Relaxed point defects in CdSb2O6 (P321)

Each is one defect in a periodic cell, named by the atoms that it adds and removes. Nearby atoms may have rearranged, and its site needn't be the most stable one. Unless it was free, the lattice is the bulk crystal's, which may come from another functional.

O in place of one Sb atom (Cd9O55Sb17, charge -4, atomic moments summing to 0.9 μB), loosely relaxed in r2SCAN+rVV10:
81
Lattice="4.4517 -7.7105 4.8383 -8.9033 0 4.8383 -4.4517 -7.7105 -4.8383" pbc="T T T"
Sb -3.051 -10.05 -2.349
Sb -7.136 -7.744 -2.321
Sb -3.094 -5.353 -2.341
O -3.106 -11.835 -1.316
O -8.612 -6.78 -1.308
O -1.543 -4.552 -1.305
O -1.401 -9.631 -1.226
O -7.624 -9.383 -1.194
O -4.316 -4.142 -1.212
O -5.902 -6.918 -0.975
O -3.035 -6.836 -0.993
O -4.34 -9.404 -0.948
Cd -1.182 -7.712 -0.06
Cd -6.095 -10.568 -0.009
Cd -10.444 -7.726 0.02
Cd -6.091 -4.846 0.03
Cd -1.446 -2.498 0.031
Cd -1.375 -12.671 0.143
Sb -4.44 -7.718 0.052
O -5.83 -8.539 1.209
O -3.035 -8.487 1.232
O -4.439 -6.093 1.206
O -7.635 -11.402 1.329
O 0.259 -8.71 1.26
O -6.012 -3.089 1.343
O -2.986 -13.773 1.403
O -4.354 -11.161 1.367
O -1.556 -10.837 1.383
O -8.639 -8.645 1.378
O -7.458 -6.057 1.378
O -10.392 -5.906 1.399
O -1.46 -5.942 1.377
O -3.131 -3.604 1.367
O 0.13 -3.467 1.395
O -0.018 -13.744 1.465
O -11.876 -8.521 1.454
O -1.382 -1.01 1.625
Sb 1.694 -7.758 2.201
Sb -7.505 -13.137 2.383
Sb -4.415 -12.873 2.425
Sb -8.874 -10.311 2.424
Sb -3.084 -10.058 2.412
Sb -7.176 -7.728 2.398
Sb -3.057 -5.331 2.381
Sb -8.901 -5.13 2.43
Sb 0.05 -5.131 2.423
Sb -4.452 -2.559 2.434
Sb -7.588 -2.309 2.397
Sb 0.004 -10.29 2.452
O -7.446 -14.668 3.419
O -5.974 -12.272 3.434
O 1.429 -9.3 3.417
O 0.364 -6.804 3.41
O -9.009 -1.642 3.387
O -8.748 -11.994 3.481
O -3.154 -11.758 3.481
O -7.415 -9.405 3.453
O -1.49 -9.445 3.464
O -8.576 -6.781 3.491
O -1.53 -4.599 3.484
O -4.37 -4.284 3.45
O -7.613 -4.078 3.452
O -5.978 -1.843 3.494
O -4.439 -9.324 3.625
O -5.84 -6.913 3.617
O -3.025 -6.872 3.629
O 2.929 -7.292 4.48
Cd -6.059 -10.625 4.844
Sb -4.422 -7.7 4.757
Cd -1.109 -7.676 4.838
Cd -6.083 -4.836 4.805
O -3.035 -8.569 5.839
O -5.893 -8.52 5.804
O -4.424 -6.086 5.88
O -4.29 -11.256 6.085
O -7.54 -6.058 6.059
O -1.415 -5.834 6.081
O -7.6 -11.311 6.25
O 0.278 -8.627 6.242
O -5.977 -3.209 6.253
O -5.773 -6.798 8.059

Cd in place of one O atom (Cd10O53Sb18, charge +2), loosely relaxed in r2SCAN+rVV10:
81
Lattice="4.4517 -7.7105 4.8383 -8.9033 0 4.8383 -4.4517 -7.7105 -4.8383" pbc="T T T"
Sb -3.111 -10.026 -2.533
Sb -7.103 -7.729 -2.411
Sb -3.095 -5.419 -2.431
O -7.435 -9.385 -1.358
O -1.493 -9.39 -1.447
O -4.439 -4.344 -1.403
O -3.124 -11.707 -1.339
O -8.521 -6.765 -1.342
O -1.565 -4.652 -1.35
O -4.333 -9.36 -1.107
O -5.81 -6.95 -1.143
O -3.039 -6.931 -1.143
Cd -1.644 -12.966 -0.191
Cd -6.079 -10.538 0.019
Cd -10.006 -7.698 -0.032
Sb -4.429 -7.718 0.02
Cd -1.1 -7.463 -0.036
Cd -1.707 -2.878 -0.033
Cd -6.046 -4.879 0.06
Cd -1.995 -10.448 0.349
O 0.021 -13.872 1.128
O -11.907 -8.494 1.136
O -3.037 -8.612 1.226
O -5.78 -8.534 1.217
O -4.4 -6.141 1.198
O -1.354 -0.833 1.161
O -8.527 -8.635 1.317
O 0.211 -8.635 1.339
O -7.444 -6.051 1.338
O -10.392 -5.953 1.347
O -5.999 -3.071 1.326
O -2.944 -13.717 1.413
O -7.597 -11.37 1.365
O 1.242 -11.434 1.35
O -4.277 -11.106 1.412
O -3.191 -3.693 1.384
O 0.045 -3.471 1.38
O -4.086 -0.932 1.352
O -1.51 -5.937 1.469
Sb -0.081 -10.358 2.366
Sb -8.86 -10.257 2.359
Sb 1.656 -7.762 2.414
Sb -7.115 -7.694 2.427
Sb -8.891 -5.129 2.378
Sb -4.432 -2.563 2.421
Sb -7.534 -2.348 2.406
Sb -7.516 -13.058 2.454
Sb -4.413 -12.855 2.458
Sb -3.118 -5.375 2.499
Sb -0.01 -5.134 2.492
Sb -3.296 -9.942 2.741
O 1.32 -9.444 3.438
O -7.635 -4.055 3.449
O -5.987 -12.281 3.505
O -8.854 -11.933 3.481
O -1.561 -9.5 3.506
O -7.489 -9.355 3.485
O -8.532 -6.734 3.46
O -4.399 -4.249 3.513
O -5.938 -1.765 3.464
O -3.191 -11.737 3.566
O 3.083 -7.096 3.603
O 0.364 -6.742 3.586
O -1.562 -4.611 3.574
O -7.502 -14.61 3.666
O -5.857 -6.864 3.717
O -3.102 -6.941 3.725
O -8.861 -1.687 3.709
O -4.661 -9.253 3.817
Cd -6.157 -4.845 4.842
Sb -8.86 -0.071 4.809
Cd -6.182 -10.567 4.908
Cd -1.166 -7.715 4.892
Sb -4.516 -7.625 4.956
O -5.916 -8.496 6.028
O -3.097 -8.518 5.998
O -4.459 -6.024 6.063
O -4.383 -11.144 6.178
O -7.511 -6.041 6.248
O -1.462 -5.914 6.229
O -6.003 -3.088 6.164

Cd in place of one O atom (Cd10O53Sb18, charge +4), loosely relaxed in r2SCAN+rVV10:
81
Lattice="4.4517 -7.7105 4.8383 -8.9033 0 4.8383 -4.4517 -7.7105 -4.8383" pbc="T T T"
Sb -4.459 -7.708 -4.819
Sb -7.217 -7.741 -2.512
Sb -3.101 -5.405 -2.509
Sb -3.072 -10.047 -2.447
O -1.62 -4.546 -1.476
O -4.471 -4.214 -1.497
O -3.187 -11.764 -1.392
O -7.501 -9.371 -1.416
O -8.559 -6.767 -1.365
O -1.477 -9.508 -1.328
O -3.061 -6.891 -1.256
O -4.488 -9.364 -1.246
O -5.916 -6.984 -1.205
Sb -4.451 -7.73 -0.167
Cd -1.706 -12.666 -0.112
Cd -6.244 -10.64 -0.131
Cd -1.082 -7.675 -0.059
Cd -6.11 -5.065 -0.088
Cd -10.018 -7.758 0.013
Cd -1.649 -2.907 0.021
O -2.994 -8.564 0.876
O -4.472 -11.283 1.121
O -4.422 -6.181 1.084
O -1.454 -0.804 1.109
O -0.078 -13.798 1.154
O 0.472 -8.678 1.214
O -11.965 -8.503 1.153
O -3.096 -13.768 1.284
O -10.436 -10.76 1.327
O -8.452 -8.668 1.306
O -5.581 -8.652 1.288
O -10.383 -5.94 1.297
O -1.48 -5.933 1.27
O -3.238 -3.711 1.304
O 0.093 -3.432 1.322
O -7.631 -11.38 1.404
O -7.414 -6.075 1.352
O -6.06 -3.338 1.496
Sb -3.636 -9.87 2.099
Sb 0.214 -10.245 2.324
Sb 0.025 -5.128 2.326
Sb -4.472 -12.866 2.426
Sb -8.872 -10.253 2.421
Sb -7.077 -7.729 2.428
Sb 1.83 -7.667 2.355
Sb -3.084 -5.437 2.351
Sb -8.895 -5.176 2.392
Sb -4.444 -2.641 2.434
Sb -7.567 -13.048 2.515
O -1.619 -9.633 2.611
Sb -7.602 -2.381 2.606
O -3.161 -11.614 3.221
O -8.538 -6.788 3.446
O 0.357 -6.785 3.363
O -1.55 -4.714 3.446
O -5.98 -12.261 3.52
O -8.866 -11.938 3.522
O -7.401 -9.38 3.477
O 1.459 -9.333 3.473
O -4.311 -4.327 3.487
O -5.935 -1.847 3.51
O -3.006 -7.015 3.628
O 3.088 -6.914 3.645
O -7.737 -4.092 3.577
O -7.507 -14.612 3.711
O -5.778 -6.911 3.672
O -8.965 -1.606 3.716
O -4.331 -9.343 3.808
Cd -2.146 -10.007 4.615
Cd -1.031 -7.352 4.833
Cd -6.053 -4.807 4.832
Cd -6.065 -10.54 4.883
Sb -4.416 -7.626 4.897
O -7.722 -11.437 6.015
O -3.012 -8.58 6.044
O -5.752 -8.521 6.019
O -4.408 -6.063 6.031
O 0.197 -8.714 6.135
O -7.421 -6.031 6.13
O -4.293 -11.165 6.18
O -1.549 -5.898 6.273

Cd in place of one O atom (Cd10O53Sb18, charge +3, atomic moments summing to 0.7 μB), loosely relaxed in r2SCAN+rVV10:
81
Lattice="4.4517 -7.7105 4.8383 -8.9033 0 4.8383 -4.4517 -7.7105 -4.8383" pbc="T T T"
Sb -3.094 -10.03 -2.547
Sb -7.093 -7.726 -2.435
Sb -3.114 -5.444 -2.438
O -3.107 -11.739 -1.36
O -7.429 -9.379 -1.38
O -1.482 -9.409 -1.421
O -8.505 -6.763 -1.359
O -1.604 -4.606 -1.401
O -4.456 -4.348 -1.384
O -5.8 -6.957 -1.153
O -4.281 -9.388 -1.068
O -3.032 -6.931 -1.13
Cd -1.591 -12.948 -0.197
Cd -6.103 -10.533 0.007
Cd -9.987 -7.702 -0.044
Sb -4.433 -7.718 0.024
Cd -1.082 -7.496 -0.021
Cd -1.65 -2.905 0.01
Cd -6.07 -4.899 0.077
Cd -2.174 -10.454 0.32
O 0.009 -13.89 1.135
O -11.891 -8.489 1.138
O -5.775 -8.539 1.227
O -4.407 -6.15 1.204
O -1.327 -0.846 1.168
O 1.118 -11.439 1.315
O -10.438 -10.8 1.332
O -8.524 -8.637 1.321
O -3.024 -8.61 1.267
O -7.469 -6.061 1.328
O -10.417 -5.937 1.322
O -5.997 -3.065 1.302
O -2.924 -13.694 1.397
O -7.59 -11.366 1.374
O -4.252 -11.091 1.403
O 0.203 -8.695 1.378
O -3.197 -3.699 1.368
O 0.07 -3.483 1.375
O -1.512 -5.937 1.453
Sb -8.848 -10.253 2.371
Sb -7.123 -7.687 2.433
Sb 1.679 -7.744 2.422
Sb -8.912 -5.126 2.363
Sb -4.43 -2.559 2.405
Sb -7.531 -2.351 2.389
Sb -7.503 -13.052 2.457
Sb -4.402 -12.853 2.453
Sb 0.007 -10.333 2.491
Sb -3.119 -5.375 2.493
Sb -0.014 -5.146 2.487
Sb -3.341 -9.919 2.78
O -7.65 -4.056 3.433
O -5.936 -1.767 3.449
O -5.97 -12.263 3.499
O -8.833 -11.927 3.495
O -1.552 -9.532 3.469
O 1.398 -9.42 3.491
O -7.491 -9.34 3.503
O -8.558 -6.726 3.454
O -4.394 -4.243 3.506
O -3.179 -11.724 3.555
O 3.093 -7.083 3.612
O 0.356 -6.763 3.575
O -1.56 -4.613 3.566
O -7.489 -14.604 3.669
O -3.108 -6.953 3.72
O -5.869 -6.847 3.723
O -8.853 -1.686 3.696
O -4.706 -9.244 3.843
Cd -6.162 -4.825 4.829
Sb -8.846 -0.081 4.8
Cd -6.22 -10.578 4.935
Cd -1.179 -7.694 4.905
Sb -4.529 -7.604 4.966
O -5.922 -8.498 6.035
O -3.098 -8.52 5.975
O -4.462 -6.012 6.076
O -4.39 -11.143 6.156
O 0.371 -8.637 6.167
O -7.525 -6.061 6.23
O -1.452 -5.895 6.221

Cd in place of one Sb atom (Cd10O54Sb17, charge -3), relaxed in r2SCAN+rVV10:
81
Lattice="4.4517 -7.7105 4.8383 -8.9033 0 4.8383 -4.4517 -7.7105 -4.8383" pbc="T T T"
Sb -3.08 -10.101 -2.451
Sb -7.121 -7.713 -2.436
Sb -3.134 -5.35 -2.403
O -1.536 -9.527 -1.379
O -7.435 -9.395 -1.437
O -8.576 -6.809 -1.4
O -1.634 -4.501 -1.401
O -4.449 -4.262 -1.353
O -3.246 -11.781 -1.329
O -4.411 -9.323 -1.269
O -5.826 -6.923 -1.191
O -3.06 -6.878 -1.162
Cd -1.068 -7.726 -0.101
Cd -1.641 -12.55 -0.02
Cd -6.14 -10.554 0.007
Sb -4.417 -7.764 -0.032
Sb -13.324 -7.713 0.007
Cd -6.142 -4.9 0.043
Cd -1.641 -2.855 0.016
Cd -9.974 -7.689 0.087
O -5.652 -8.689 1.042
O -11.949 -8.576 1.122
O -2.953 -8.515 1.116
O -4.435 -6.133 1.147
O -1.382 -0.81 1.14
O -0.013 -13.832 1.177
O -8.61 -8.87 1.192
O -7.702 -5.888 1.155
O 1.178 -11.377 1.341
O -4.367 -11.191 1.34
O -3.226 -3.684 1.325
O 0.068 -3.497 1.337
O -6.026 -3.072 1.312
O -2.978 -13.744 1.364
O -7.595 -11.436 1.393
O -1.593 -10.822 1.352
O 0.286 -8.617 1.415
O -1.518 -5.95 1.378
O -10.487 -5.916 1.375
Sb -4.419 -12.851 2.439
Sb -8.87 -10.291 2.422
Sb -0.034 -10.275 2.42
Sb -3.133 -10.014 2.39
Cd -7.05 -7.695 2.396
Sb 1.756 -7.718 2.444
Sb -3.133 -5.39 2.426
Sb -0.027 -5.165 2.436
Sb -8.923 -5.12 2.403
Sb -4.459 -2.557 2.392
Sb -7.568 -2.312 2.396
Sb -7.52 -13.097 2.463
O -5.947 -1.722 3.425
O -5.979 -12.346 3.532
O -8.86 -12.047 3.469
O -3.194 -11.72 3.482
O -1.523 -9.484 3.475
O 1.423 -9.393 3.489
O 0.326 -6.773 3.533
O -1.595 -4.579 3.477
O -4.377 -4.221 3.48
O -7.65 -3.973 3.454
O -8.623 -6.543 3.623
O -7.465 -14.622 3.725
O -7.652 -9.501 3.661
O -4.433 -9.281 3.677
O -2.987 -6.889 3.701
O 3.05 -6.93 3.715
O -8.901 -1.578 3.668
O -5.677 -6.72 3.78
Cd -6.15 -10.526 4.818
Cd -6.165 -4.875 4.814
Sb -4.45 -7.656 4.852
Cd -1.158 -7.721 4.854
O -5.852 -8.487 6.024
O -3.057 -8.5 5.988
O 0.357 -8.654 6.142
O -4.393 -6.124 6.093
O -4.479 -11.051 6.232
O -1.459 -5.951 6.231
O -6.033 -3.234 6.234
O -7.466 -6.049 6.262

Cd in place of one Sb atom (Cd10O54Sb17, charge -2, atomic moments summing to 0.9 μB), loosely relaxed in r2SCAN+rVV10:
81
Lattice="4.4517 -7.7105 4.8383 -8.9033 0 4.8383 -4.4517 -7.7105 -4.8383" pbc="T T T"
Sb -3.092 -10.087 -2.449
Sb -7.127 -7.714 -2.427
Sb -3.13 -5.36 -2.408
O -1.528 -9.518 -1.384
O -7.441 -9.394 -1.418
O -8.574 -6.798 -1.376
O -1.625 -4.528 -1.377
O -4.43 -4.26 -1.36
O -3.233 -11.775 -1.341
O -4.42 -9.323 -1.25
O -5.832 -6.916 -1.18
O -3.063 -6.884 -1.16
Cd -1.103 -7.723 -0.072
Cd -1.651 -12.557 -0.013
Cd -6.119 -10.566 0.001
Sb -4.429 -7.759 -0.022
Sb -13.334 -7.711 0.005
Cd -6.116 -4.885 0.028
Cd -1.65 -2.847 0.018
Cd -10.005 -7.695 0.061
O -5.692 -8.675 1.052
O -11.954 -8.562 1.128
O -2.977 -8.522 1.124
O -4.441 -6.131 1.15
O -1.386 -0.804 1.146
O -0.008 -13.825 1.171
O -8.613 -8.831 1.221
O -7.647 -5.908 1.211
O 1.205 -11.373 1.344
O -3.225 -3.686 1.326
O 0.065 -3.487 1.339
O -6.028 -3.082 1.324
O -2.987 -13.749 1.369
O -7.606 -11.423 1.386
O -4.365 -11.185 1.352
O -1.586 -10.822 1.353
O 0.299 -8.627 1.388
O -1.513 -5.951 1.372
O -10.463 -5.916 1.373
Sb -4.424 -12.853 2.44
Sb -8.894 -10.305 2.408
Sb -0.024 -10.273 2.415
Sb -3.123 -10.021 2.403
Cd -7.079 -7.698 2.399
Sb 1.758 -7.715 2.433
Sb -3.128 -5.392 2.424
Sb -0.021 -5.162 2.431
Sb -8.933 -5.102 2.414
Sb -4.453 -2.562 2.396
Sb -7.562 -2.31 2.405
Sb -7.524 -13.096 2.455
O -5.943 -1.735 3.438
O -5.989 -12.336 3.527
O -8.853 -12.025 3.476
O -3.192 -11.733 3.491
O -1.513 -9.486 3.476
O 1.427 -9.388 3.48
O 0.329 -6.774 3.52
O -1.59 -4.586 3.474
O -4.376 -4.232 3.479
O -7.656 -3.985 3.463
O -7.621 -9.478 3.614
O -8.628 -6.588 3.585
O -7.478 -14.618 3.717
O -4.433 -9.291 3.682
O -2.996 -6.893 3.697
O 3.052 -6.924 3.703
O -8.902 -1.585 3.67
O -5.703 -6.745 3.77
Cd -6.135 -10.529 4.821
Sb -4.449 -7.663 4.848
Cd -6.145 -4.876 4.815
Cd -1.153 -7.717 4.851
O -5.849 -8.497 6.017
O -3.058 -8.502 5.992
O -4.402 -6.115 6.077
O -4.454 -11.075 6.218
O 0.351 -8.654 6.155
O -7.471 -6.05 6.239
O -1.464 -5.946 6.228
O -6.038 -3.204 6.209

Sb in place of one O atom (Cd9O53Sb19, charge +1), loosely relaxed in r2SCAN+rVV10:
81
Lattice="4.4517 -7.7105 4.8383 -8.9033 0 4.8383 -4.4517 -7.7105 -4.8383" pbc="T T T"
Sb -3.089 -10.068 -2.67
Sb -7.134 -7.725 -2.458
Sb -3.038 -5.393 -2.457
O -3.125 -11.75 -1.475
O -1.557 -9.488 -1.421
O -7.464 -9.355 -1.358
O -8.56 -6.786 -1.405
O -1.498 -4.685 -1.351
O -3.045 -6.956 -1.287
O -4.285 -4.372 -1.332
O -5.835 -6.952 -1.192
O -4.229 -9.484 -1.04
Cd -1.527 -12.773 -0.057
Sb -4.418 -7.622 -0.055
Cd -1.063 -7.492 -0.097
Cd -1.759 -2.893 -0.079
Cd -6.246 -10.54 -0.003
Cd -9.995 -7.683 -0.029
Cd -5.994 -4.831 0.009
Sb -2.829 -10.393 0.391
O -2.918 -8.421 0.887
O 0.033 -13.862 1.141
O -4.501 -11.348 1.13
O -11.913 -8.484 1.102
O -5.727 -8.522 1.159
O -4.419 -6.105 1.183
O -1.324 -0.854 1.211
O -8.513 -8.643 1.326
O 0.242 -8.546 1.341
O -7.384 -6.046 1.322
O -10.329 -5.945 1.318
O 0.005 -3.463 1.304
O -4.07 -0.97 1.324
O -2.968 -13.727 1.363
O -7.659 -11.381 1.386
O -1.543 -5.924 1.397
O -3.196 -3.686 1.399
O -6.03 -3.187 1.464
Sb -4.461 -12.862 2.405
Sb -0.09 -10.343 2.355
Sb -8.868 -10.242 2.408
Sb -7.06 -7.702 2.396
Sb 1.653 -7.729 2.431
Sb -0.043 -5.15 2.416
Sb -8.839 -5.133 2.369
Sb -4.442 -2.573 2.43
Sb -7.542 -13.056 2.475
Sb -3.119 -5.387 2.487
Sb -7.538 -2.335 2.46
Sb -3.013 -9.926 3.119
O 1.388 -9.437 3.396
O -8.48 -6.75 3.43
O -6.003 -12.271 3.483
O -8.839 -11.915 3.508
O -7.446 -9.351 3.474
O -1.571 -4.618 3.533
O -4.355 -4.25 3.549
O -7.658 -4.038 3.513
O -5.924 -1.738 3.482
O -3.254 -11.847 3.592
O 0.326 -6.715 3.55
O -7.527 -14.596 3.687
O -3.099 -6.978 3.704
O 3.015 -6.993 3.692
O -5.815 -6.889 3.705
O -8.89 -1.653 3.72
O -1.337 -9.632 4.031
O -4.607 -9.302 3.985
Cd -6.134 -4.877 4.815
Sb -8.905 -0.034 4.811
Cd -6.164 -10.562 4.929
Cd -1.132 -7.64 4.921
Sb -4.503 -7.636 4.998
O -5.892 -8.462 6.088
O -3.072 -8.496 6.075
O -4.472 -6.021 6.074
O -5.954 -3.078 6.102
O -7.603 -11.448 6.179
O -4.345 -11.137 6.196
O -7.506 -6.021 6.211
O -1.536 -5.959 6.249

Sb in place of one O atom (Cd9O53Sb19, charge +3), loosely relaxed in r2SCAN+rVV10:
81
Lattice="4.4517 -7.7105 4.8383 -8.9033 0 4.8383 -4.4517 -7.7105 -4.8383" pbc="T T T"
Sb -3.067 -10.061 -2.698
Sb -7.123 -7.722 -2.481
Sb -3.084 -5.416 -2.464
O -3.1 -11.74 -1.434
O -1.569 -9.511 -1.399
O -7.444 -9.36 -1.392
O -8.54 -6.774 -1.422
O -1.592 -4.588 -1.418
O -4.41 -4.361 -1.366
O -5.822 -6.954 -1.206
O -3.042 -6.917 -1.233
O -4.196 -9.494 -1.052
Cd -9.971 -7.671 -0.052
Cd -1.44 -12.753 0.008
Cd -6.234 -10.52 0.006
Sb -4.438 -7.632 -0.04
Cd -1.048 -7.53 -0.03
Cd -1.631 -2.931 0.046
Cd -6.091 -4.885 0.054
Sb -2.785 -10.402 0.267
O -2.931 -8.477 0.891
O 0.048 -13.892 1.149
O -11.883 -8.471 1.096
O -4.421 -11.232 1.178
O -5.751 -8.516 1.177
O -4.431 -6.108 1.177
O -1.282 -0.848 1.205
O -2.948 -13.717 1.338
O 1.06 -11.378 1.333
O -8.538 -8.654 1.335
O -7.461 -6.069 1.327
O -10.395 -5.885 1.281
O 0.067 -3.513 1.32
O -4.068 -0.969 1.301
O -7.649 -11.382 1.368
O -1.53 -5.934 1.424
O -3.206 -3.7 1.374
O -6.025 -3.154 1.4
O 0.172 -8.689 1.528
Sb -7.523 -13.062 2.441
Sb -4.429 -12.849 2.388
Sb -8.86 -10.265 2.403
Sb -7.107 -7.704 2.412
Sb -8.891 -5.126 2.367
Sb -4.441 -2.571 2.415
Sb -7.535 -2.347 2.425
Sb 1.718 -7.668 2.471
Sb -3.133 -5.391 2.484
Sb -0.045 -5.159 2.471
Sb 0.168 -10.276 2.685
Sb -3.101 -9.887 3.049
O -8.559 -6.744 3.436
O -5.984 -12.259 3.454
O -8.81 -11.931 3.498
O -3.204 -11.818 3.531
O -7.505 -9.336 3.518
O 1.6 -9.35 3.548
O -1.58 -4.609 3.546
O -4.372 -4.251 3.528
O -7.682 -4.047 3.487
O -5.93 -1.745 3.458
O 0.342 -6.737 3.581
O -7.496 -14.599 3.662
O -3.115 -7.018 3.672
O -5.855 -6.876 3.701
O 3.075 -6.934 3.686
O -8.867 -1.658 3.7
O -1.242 -9.684 3.875
O -4.696 -9.322 3.968
Cd -6.15 -4.872 4.8
Sb -8.871 -0.045 4.781
Cd -6.224 -10.614 4.939
Cd -1.158 -7.662 4.93
Sb -4.539 -7.647 4.97
O -3.079 -8.541 5.983
O -5.942 -8.468 6.077
O -4.47 -6.038 6.055
O -5.945 -3.097 6.104
O -4.372 -11.142 6.174
O -7.552 -6.053 6.209
O -1.5 -5.922 6.208

Sb in place of one O atom (Cd9O53Sb19, charge +5), loosely relaxed in r2SCAN+rVV10:
81
Lattice="4.4517 -7.7105 4.8383 -8.9033 0 4.8383 -4.4517 -7.7105 -4.8383" pbc="T T T"
Sb -3.079 -10.058 -2.728
Sb -7.085 -7.723 -2.483
Sb -3.096 -5.464 -2.41
O -3.088 -11.738 -1.402
O -1.569 -9.498 -1.368
O -7.435 -9.352 -1.404
O -8.474 -6.764 -1.376
O -1.607 -4.596 -1.406
O -4.452 -4.339 -1.366
O -5.778 -6.968 -1.194
O -3.018 -6.956 -1.084
O -4.119 -9.48 -0.971
Cd -9.956 -7.68 -0.066
Cd -1.392 -12.844 -0.021
Cd -6.222 -10.505 -0.004
Sb -4.467 -7.658 0.045
Cd -1.024 -7.505 0.01
Cd -1.654 -2.919 0.027
Sb -2.64 -10.444 0.131
Cd -6.08 -4.89 0.095
O -11.858 -8.462 1.105
O 0.044 -13.953 1.202
O -3.023 -8.711 1.237
O -5.791 -8.537 1.203
O -4.433 -6.14 1.24
O -1.258 -0.881 1.208
O 1.057 -11.457 1.31
O -7.477 -6.07 1.318
O -10.42 -5.936 1.323
O 0.067 -3.534 1.331
O -5.998 -3.052 1.286
O -2.927 -13.674 1.358
O -7.592 -11.369 1.389
O -4.275 -11.03 1.392
O 0.229 -8.727 1.418
O -8.555 -8.642 1.358
O -3.205 -3.703 1.374
O -1.547 -5.955 1.459
Sb -7.496 -13.054 2.449
Sb -4.408 -12.878 2.437
Sb -8.829 -10.265 2.398
Sb -7.137 -7.679 2.442
Sb -8.911 -5.117 2.352
Sb -4.438 -2.548 2.395
Sb -7.534 -2.346 2.375
Sb 1.714 -7.702 2.454
Sb -3.132 -5.36 2.516
Sb -0.044 -5.188 2.476
Sb 0.128 -10.313 2.571
Sb -3.329 -9.917 2.894
O -1.504 -9.567 3.416
O -7.656 -4.044 3.422
O -5.941 -1.744 3.43
O -5.948 -12.253 3.482
O -8.8 -11.923 3.503
O -3.147 -11.745 3.502
O 1.479 -9.373 3.546
O -7.51 -9.325 3.534
O -8.565 -6.713 3.453
O -4.384 -4.217 3.529
O 0.329 -6.778 3.568
O -1.547 -4.589 3.566
O -7.484 -14.596 3.662
O -3.118 -6.983 3.693
O 3.07 -6.998 3.685
O -5.875 -6.848 3.723
O -8.855 -1.68 3.687
O -4.763 -9.233 3.828
Cd -6.169 -4.842 4.795
Sb -8.849 -0.073 4.772
Cd -1.18 -7.7 4.909
Cd -6.246 -10.585 4.956
Sb -4.541 -7.591 4.972
O -3.098 -8.546 5.918
O -4.386 -11.142 6.13
O 0.389 -8.642 6.132
O -5.91 -8.486 6.068
O -4.464 -6.005 6.078
O -5.937 -3.098 6.138
O -7.534 -6.056 6.227
O -1.453 -5.889 6.2

Sb in place of one O atom (Cd9O53Sb19, charge +2, atomic moments summing to 0.8 μB), loosely relaxed in r2SCAN+rVV10:
81
Lattice="4.4517 -7.7105 4.8383 -8.9033 0 4.8383 -4.4517 -7.7105 -4.8383" pbc="T T T"
Sb -3.081 -10.068 -2.687
Sb -7.128 -7.722 -2.466
Sb -3.069 -5.395 -2.466
O -3.109 -11.746 -1.457
O -1.565 -9.498 -1.411
O -7.453 -9.358 -1.371
O -8.549 -6.775 -1.413
O -1.549 -4.649 -1.375
O -4.365 -4.365 -1.358
O -3.054 -6.934 -1.264
O -5.832 -6.956 -1.193
O -4.202 -9.492 -1.041
Cd -1.499 -12.786 -0.053
Cd -1.074 -7.497 -0.08
Cd -6.231 -10.534 0.002
Cd -9.981 -7.673 -0.041
Sb -4.431 -7.633 -0.046
Cd -6.043 -4.865 0.038
Cd -1.709 -2.902 -0.028
Sb -2.787 -10.398 0.319
O -2.929 -8.456 0.896
O 0.037 -13.872 1.137
O -11.895 -8.475 1.1
O -4.441 -11.282 1.152
O -5.741 -8.521 1.17
O -4.422 -6.111 1.183
O -1.299 -0.852 1.212
O 1.188 -11.41 1.334
O -8.53 -8.645 1.336
O -7.423 -6.058 1.331
O -10.364 -5.914 1.303
O 0.024 -3.484 1.31
O -4.064 -0.97 1.315
O -2.955 -13.721 1.354
O -7.649 -11.377 1.378
O 0.189 -8.606 1.42
O -1.537 -5.929 1.412
O -3.2 -3.695 1.389
O -6.027 -3.175 1.439
Sb -4.436 -12.843 2.4
Sb -8.864 -10.255 2.406
Sb -7.083 -7.704 2.409
Sb 1.678 -7.709 2.443
Sb -0.041 -5.154 2.439
Sb -8.868 -5.129 2.374
Sb -4.438 -2.573 2.424
Sb -7.536 -2.343 2.446
Sb -7.527 -13.054 2.461
Sb -0.021 -10.308 2.498
Sb -3.125 -5.39 2.488
Sb -3.036 -9.899 3.082
O 1.457 -9.412 3.445
O -8.514 -6.745 3.44
O -5.988 -12.259 3.47
O -8.826 -11.924 3.502
O -7.473 -9.346 3.495
O -1.572 -4.618 3.541
O -4.361 -4.251 3.543
O -7.67 -4.044 3.506
O -5.925 -1.741 3.471
O -3.224 -11.827 3.569
O 0.335 -6.727 3.562
O -7.511 -14.597 3.673
O -3.102 -7.003 3.689
O 3.042 -6.986 3.681
O -5.828 -6.886 3.704
O -8.877 -1.659 3.716
O -1.278 -9.641 3.976
O -4.632 -9.313 3.977
Cd -6.14 -4.878 4.808
Sb -8.886 -0.04 4.798
Cd -6.188 -10.585 4.934
Cd -1.136 -7.638 4.936
Sb -4.516 -7.643 4.988
O -3.07 -8.518 6.033
O -5.917 -8.471 6.077
O -4.465 -6.029 6.066
O -5.95 -3.088 6.101
O -4.363 -11.139 6.194
O -7.526 -6.04 6.208
O -1.51 -5.928 6.23
